Relaxed point defects in CaGeO3 (Pnma)

Each is one defect in a periodic cell, named by the atoms that it adds and removes. Nearby atoms may have rearranged, and its site needn't be the most stable one. Unless it was free, the lattice is the bulk crystal's, which may come from another functional.

One interstitial Br atom (BrCa16Ge16O48, charge -1), loosely relaxed in r2SCAN:
81
Lattice="0 0 10.5217 -5.2855 -7.4486 5.2608 5.2855 -7.4486 5.2608" pbc="T T T"
Ca -0.184 -1.872 2.759
O 1.154 -3.47 3.802
O -1.5 -3.43 4.044
O -0.152 -5.574 4.923
Ca 2.641 -5.491 5.2
Ca -2.691 -5.318 5.158
Ge -0.082 -3.721 5.241
Ge -0.188 -7.413 5.43
O -0.146 -1.895 5.633
O -2.017 -7.267 5.917
O 1.596 -7.258 6.147
O 1.342 -3.968 6.43
O 3.883 -6.965 6.575
O -1.329 -3.951 6.639
Br -4.252 -7.1 7.038
O -0.312 -7.316 7.387
O -2.471 -9.288 7.521
O 2.665 -9.312 7.484
Ge -2.057 -7.416 7.795
Ge 2.521 -7.42 7.792
Ge -2.658 -11.127 7.862
Ge 2.507 -3.646 7.877
Ca -0.213 -1.796 7.899
Ca -0.013 -9.469 7.985
Ca 0.057 -5.245 7.956
O 2.453 -5.524 8.248
O -2.358 -5.582 8.301
O 1.242 -11.007 9.135
O 1.079 -3.362 9.063
O 1.311 -7.816 9.168
O 3.853 -7.606 9.216
O -1.477 -10.876 9.325
O -1.505 -3.389 9.34
O -4.023 -7.821 9.391
O -1.497 -7.792 9.503
O -0.171 -13.005 10.056
O -0.029 -5.558 10.188
Ge -0.062 -11.174 10.534
Ca -2.838 -9.353 10.485
Ca 2.571 -9.245 10.481
Ge 0.008 -7.456 10.494
Ge 5.249 -7.463 10.532
Ca -2.577 -5.727 10.561
Ca 2.72 -5.578 10.585
Ge -0.068 -3.672 10.555
O 0.13 -9.348 10.862
O -0.087 -1.818 10.915
O 1.483 -3.878 11.639
O 1.436 -7.158 11.65
O 1.269 -11.553 11.835
O -1.366 -11.329 11.896
O -3.933 -7.162 11.853
O -1.207 -7.199 11.915
O 4.022 -7.213 11.947
O -1.158 -4.024 12.007
O -2.764 -9.302 12.769
O 2.568 -9.349 12.778
Ca -0.118 -9.306 13.137
Ge 2.531 -7.453 13.115
Ca 0.077 -5.685 13.145
Ge -2.635 -3.72 13.097
Ge 2.575 -11.206 13.172
Ge -2.649 -7.458 13.155
Ca -0.417 -12.73 13.343
O 2.539 -5.556 13.432
O -2.655 -5.589 13.458
O 1.109 -7.679 14.239
O 1.107 -10.953 14.348
O -1.342 -7.874 14.341
O -4.134 -7.691 14.416
O 3.734 -7.77 14.495
O -1.522 -10.961 14.578
O -0.074 -13.016 15.536
Ca -2.794 -9.286 15.698
Ca 2.362 -9.259 15.682
Ge 5.057 -7.425 15.65
Ge -0.042 -11.15 15.826
O -0.021 -9.321 16.156
O 1.456 -11.432 16.957
O -1.181 -11.464 17.259
Ca 0.127 -13.049 18.313

One interstitial Br atom (BrCa16Ge16O48, charge +1), loosely relaxed in r2SCAN:
81
Lattice="0 0 10.5217 -5.2855 -7.4486 5.2608 5.2855 -7.4486 5.2608" pbc="T T T"
Ge 2.609 -3.685 2.612
Ca -0.185 -1.876 2.661
O 1.126 -3.434 3.749
O -1.513 -3.513 4.108
O 0.286 -5.61 4.775
Ca 2.865 -5.496 5.227
Ca -2.923 -5.172 5.155
Ge -0.015 -3.792 5.245
Br -1.636 -7.395 5.498
O -0.025 -1.912 5.627
O 1.457 -4.03 6.414
O -3.885 -7.02 6.539
O 1.638 -7.046 6.467
O -1.251 -4.193 6.65
O 4.166 -7.189 6.798
O -1.178 -7.121 7.285
O -2.686 -9.263 7.54
O 2.725 -9.298 7.586
Ca 0.267 -5.501 7.893
Ge -2.638 -3.736 7.904
Ca -0.093 -1.846 7.93
Ca -0.237 -9.287 7.965
Ge 2.689 -7.429 7.951
Ge -2.79 -7.381 8.09
O 2.668 -5.555 8.3
O -2.909 -5.524 8.401
O 1.101 -7.675 8.982
O 1.152 -3.504 9.029
O 1.165 -10.937 9.062
O -4.267 -7.758 9.079
O -1.527 -10.891 9.345
O -1.413 -3.493 9.308
O 3.734 -7.68 9.462
O -1.656 -7.705 9.561
O -0.031 -12.986 10.149
O -0.059 -5.591 10.167
Ca -2.93 -9.369 10.45
Ge -0.078 -11.11 10.5
Ca 2.453 -9.29 10.478
Ge 5.247 -7.455 10.546
Ge -0.03 -7.439 10.496
Ge -0.012 -3.761 10.507
Ge 0.015 -14.872 10.56
Ca -2.455 -5.601 10.625
Ca 2.857 -5.578 10.592
O 0.04 -9.288 10.781
O 0.02 -1.871 10.87
O -3.829 -7.182 11.645
O 1.548 -7.229 11.606
O 1.485 -4.006 11.641
O 1.337 -11.261 11.787
O -1.212 -11.415 11.948
O -1.13 -7.171 11.971
O -1.15 -3.963 11.983
O 4.209 -7.168 12.05
O -2.764 -9.351 12.69
O 2.853 -9.337 12.75
Ge -2.688 -7.482 13.044
Ca 0.196 -5.614 13.034
Ge -2.646 -11.159 13.122
Ca -0.109 -9.4 13.061
Ge 2.729 -7.469 13.094
Ge -2.635 -3.722 13.127
Ca 0.061 -12.958 13.177
O 2.644 -5.57 13.425
O -2.689 -5.612 13.456
O 1.239 -7.806 14.121
O -1.423 -7.957 14.229
O 1.227 -10.786 14.352
O -4.075 -7.711 14.383
O -1.417 -10.858 14.574
O 3.787 -7.668 14.678
O -0.076 -12.996 15.483
Ca -2.946 -9.599 15.725
Ge 0.545 -7.449 15.685
Ge 0.065 -11.106 15.775
Ca 2.701 -9.433 15.795
O 0.352 -9.263 16.218
O 1.513 -11.467 16.949
O -1.152 -11.287 17.231
Ca 0.153 -12.96 18.329

One interstitial Br atom (BrCa16Ge16O48, charge +3), loosely relaxed in r2SCAN:
81
Lattice="0 0 10.5217 -5.2855 -7.4486 5.2608 5.2855 -7.4486 5.2608" pbc="T T T"
Ca -0.065 -1.756 2.585
O 1.199 -3.423 3.737
O -1.318 -3.365 3.934
O -0.147 -5.558 4.896
Ca -2.618 -6.239 5.179
Ge 0.177 -3.735 5.21
Ca 2.82 -5.606 5.29
Br -2.628 -3.712 5.273
O 0.026 -1.886 5.618
O 1.461 -7.142 6.4
O 1.498 -4.023 6.408
O -3.94 -7.301 6.568
O -1.184 -7.2 6.74
O 4.052 -7.153 6.652
O -1.261 -3.959 6.683
O -2.554 -9.312 7.539
O 2.702 -9.301 7.506
Ge 2.63 -7.423 7.844
Ca 0.151 -5.594 7.834
Ge -2.623 -7.459 7.94
Ge 2.63 -3.723 7.917
Ca -0.179 -1.806 7.943
Ca -0.141 -9.293 7.952
O 2.567 -5.574 8.244
O -2.702 -5.581 8.289
O 1.184 -7.673 9.041
O 1.114 -3.455 8.989
O 1.28 -10.918 9.125
O -4.046 -7.737 9.132
O 3.944 -7.586 9.221
O -1.479 -10.869 9.369
O -1.453 -7.742 9.381
O -1.482 -3.417 9.383
O -0.087 -5.579 10.127
O -0.003 -13.004 10.166
Ca -2.801 -9.282 10.49
Ge -5.233 -7.433 10.525
Ge -0.017 -7.419 10.519
Ca 2.848 -5.492 10.545
Ge 0.019 -3.735 10.492
Ge -0.157 -11.149 10.571
Ca 2.604 -8.651 10.595
Ca -2.481 -5.636 10.58
O 0.02 -1.863 10.817
O 0.145 -9.32 10.888
O 1.519 -3.953 11.631
O -3.815 -7.205 11.727
O 1.454 -7.07 11.693
O 1.33 -11.516 11.857
O 4.064 -7.216 11.928
O -1.185 -11.465 12.042
O -1.145 -7.201 12
O -1.106 -4.007 11.953
O -2.587 -9.33 12.783
O 2.632 -9.317 12.823
Ge -2.585 -3.717 12.971
Ge -2.611 -7.486 13.116
Ca 0.162 -5.578 13.114
Ca 0.069 -13.13 13.201
Ca -0.153 -9.306 13.191
Ge 2.615 -7.403 13.188
Ge 2.59 -11.167 13.346
O -2.636 -5.565 13.483
O 2.602 -5.558 13.518
O 1.146 -7.676 14.306
O 1.113 -10.869 14.362
O -4.059 -7.677 14.374
O -1.451 -7.811 14.61
O 3.819 -7.681 14.58
O -1.511 -10.935 14.671
O -0.004 -13.023 15.492
Ca 2.476 -9.24 15.736
Ge -0.014 -11.148 15.814
Ca -2.837 -9.395 15.76
Ge 0.016 -7.458 15.788
Ge 5.24 -7.458 15.78
O 0.08 -9.3 16.18
O 1.48 -11.455 16.936
O -1.112 -11.434 17.308
Ca 0.176 -13.084 18.36
Ge -2.62 -11.163 18.384

One interstitial Br atom (BrCa16Ge16O48, atomic moments summing to 0.9 μB), loosely relaxed in r2SCAN:
81
Lattice="0 0 10.5217 -5.2855 -7.4486 5.2608 5.2855 -7.4486 5.2608" pbc="T T T"
Ca -0.155 -1.978 2.753
O 1.175 -3.535 3.826
O -1.489 -3.426 4.074
O -0.194 -5.584 4.922
Ca 2.685 -5.461 5.203
Ca -2.615 -5.263 5.151
Ge -0.025 -7.432 5.297
Ge -0.055 -3.727 5.268
O -0.061 -1.893 5.619
O -2.607 -7.257 6.01
O 1.582 -7.198 6.212
O 1.366 -3.981 6.449
O 3.859 -6.952 6.566
O -1.269 -3.953 6.697
Br -4.458 -7.137 7.04
O -0.58 -7.35 7.102
O -2.546 -9.306 7.532
O 2.684 -9.294 7.515
Ge 2.577 -7.404 7.82
Ge -2.639 -11.141 7.874
Ge -2.227 -7.444 7.865
Ca 0.111 -5.412 7.931
Ge 2.515 -3.656 7.896
Ca -0.256 -1.856 7.886
Ca -0.046 -9.407 7.957
O -2.438 -5.609 8.302
O 2.509 -5.514 8.28
O 1.067 -3.399 9.049
O 1.244 -10.959 9.121
O 1.228 -7.726 9.071
O 3.876 -7.629 9.239
O -1.466 -10.848 9.326
O -3.955 -7.831 9.339
O -1.54 -3.425 9.361
O -1.431 -7.807 9.474
O -0.172 -12.996 10.014
O -0.076 -5.569 10.203
Ca 2.552 -9.209 10.447
Ge -0.043 -11.162 10.517
Ca -2.803 -9.348 10.533
Ge -5.265 -7.469 10.517
Ge 0.021 -7.453 10.525
Ge -0.072 -3.689 10.535
Ca -2.53 -5.686 10.58
Ca 2.789 -5.563 10.599
O 0.16 -9.328 10.882
O -0.093 -1.835 10.876
O 1.48 -7.146 11.627
O 1.473 -3.912 11.655
O 1.291 -11.566 11.809
O -3.854 -7.178 11.797
O -1.351 -11.298 11.888
O 4.073 -7.233 11.95
O -1.153 -7.226 12.009
O -1.15 -3.999 12.027
O -2.669 -9.291 12.838
O 2.571 -9.344 12.756
Ge 2.559 -7.461 13.095
Ca 0.139 -5.611 13.12
Ge 2.578 -11.215 13.169
Ca -0.172 -9.281 13.169
Ge -2.649 -7.443 13.193
Ca -0.354 -12.617 13.355
O 2.58 -5.574 13.427
O -2.672 -5.584 13.462
O 1.089 -7.658 14.233
O 1.106 -10.936 14.323
O -4.185 -7.719 14.326
O 3.696 -7.791 14.506
O -1.505 -10.951 14.602
O -1.414 -7.822 14.561
O -0.038 -13.019 15.541
Ge 5.065 -7.415 15.581
Ca -2.852 -9.348 15.712
Ca 2.422 -9.288 15.729
Ge -0.008 -11.14 15.83
O 0.056 -9.323 16.133
O 1.49 -11.421 16.946
O -1.159 -11.434 17.261
Ca 0.16 -13.052 18.271
Ge 2.649 -11.152 18.374

One interstitial Br atom (BrCa16Ge16O48, charge +2, atomic moments summing to 0.9 μB), loosely relaxed in r2SCAN:
81
Lattice="0 0 10.5217 -5.2855 -7.4486 5.2608 5.2855 -7.4486 5.2608" pbc="T T T"
Ca -0.082 -1.788 2.606
O 1.158 -3.451 3.769
O -1.342 -3.375 3.91
O -0.178 -5.56 4.933
Ca -2.613 -6.222 5.177
Ge 0.014 -7.456 5.266
Ca 2.845 -5.587 5.298
Ge 0.128 -3.738 5.287
O 0.004 -1.867 5.618
O 1.469 -7.137 6.39
O 1.553 -4.003 6.385
O -3.93 -7.289 6.563
O 4.067 -7.147 6.66
O -1.183 -7.219 6.751
O -1.02 -3.903 6.931
O 2.7 -9.291 7.492
O -2.591 -9.313 7.553
Ge 2.641 -7.43 7.839
Ge -2.641 -11.165 7.885
Ca -0.189 -9.262 7.935
Ge -2.634 -7.454 7.946
Ca 0.195 -5.622 7.85
Ca -0.171 -1.829 7.955
Ge -2.634 -3.726 8.058
O 2.597 -5.571 8.232
O -2.692 -5.592 8.293
O 1.027 -10.981 8.854
O 1.189 -7.665 9.034
O 1.142 -3.464 9.02
O -4.06 -7.736 9.126
O 3.936 -7.594 9.223
O -1.547 -10.881 9.4
O -1.462 -7.747 9.395
O -1.515 -3.423 9.455
O -0.075 -5.584 10.136
O 0.002 -13.016 10.166
Br 2.645 -11.165 10.523
Ge -0.121 -11.146 10.499
Ca -2.839 -9.297 10.488
Ge -5.239 -7.42 10.522
Ge -0.007 -7.428 10.519
Ca 2.837 -5.481 10.541
Ge 0.004 -3.734 10.512
Ca 2.619 -8.666 10.607
Ca -2.451 -5.634 10.581
O 0.036 -1.862 10.834
O 0.184 -9.324 10.852
O -3.813 -7.2 11.715
O 1.459 -7.072 11.694
O 1.503 -3.962 11.655
O 1.348 -11.51 11.876
O 4.063 -7.197 11.929
O -1.152 -11.434 12.016
O -1.129 -7.216 12.006
O -1.121 -4.01 11.977
O -2.593 -9.323 12.779
O 2.647 -9.3 12.838
Ge -2.612 -7.484 13.114
Ca 0.143 -5.561 13.146
Ca 0.089 -13.096 13.179
Ge -2.638 -11.168 13.161
Ca -0.136 -9.323 13.161
Ge 2.619 -7.401 13.193
O -2.641 -5.584 13.468
O 2.6 -5.562 13.528
O 1.128 -10.875 14.33
O 1.137 -7.669 14.301
O -4.056 -7.688 14.378
O -1.452 -7.813 14.612
O 3.819 -7.684 14.591
O -1.495 -10.923 14.652
O -0.029 -13.021 15.473
Ca 2.457 -9.251 15.726
Ge 0.002 -11.15 15.795
Ca -2.83 -9.404 15.766
Ge 5.245 -7.464 15.785
O 0.082 -9.3 16.17
O 1.522 -11.461 16.851
O -1.135 -11.419 17.287
Ge 2.641 -11.158 18.248
Ca 0.178 -13.054 18.352
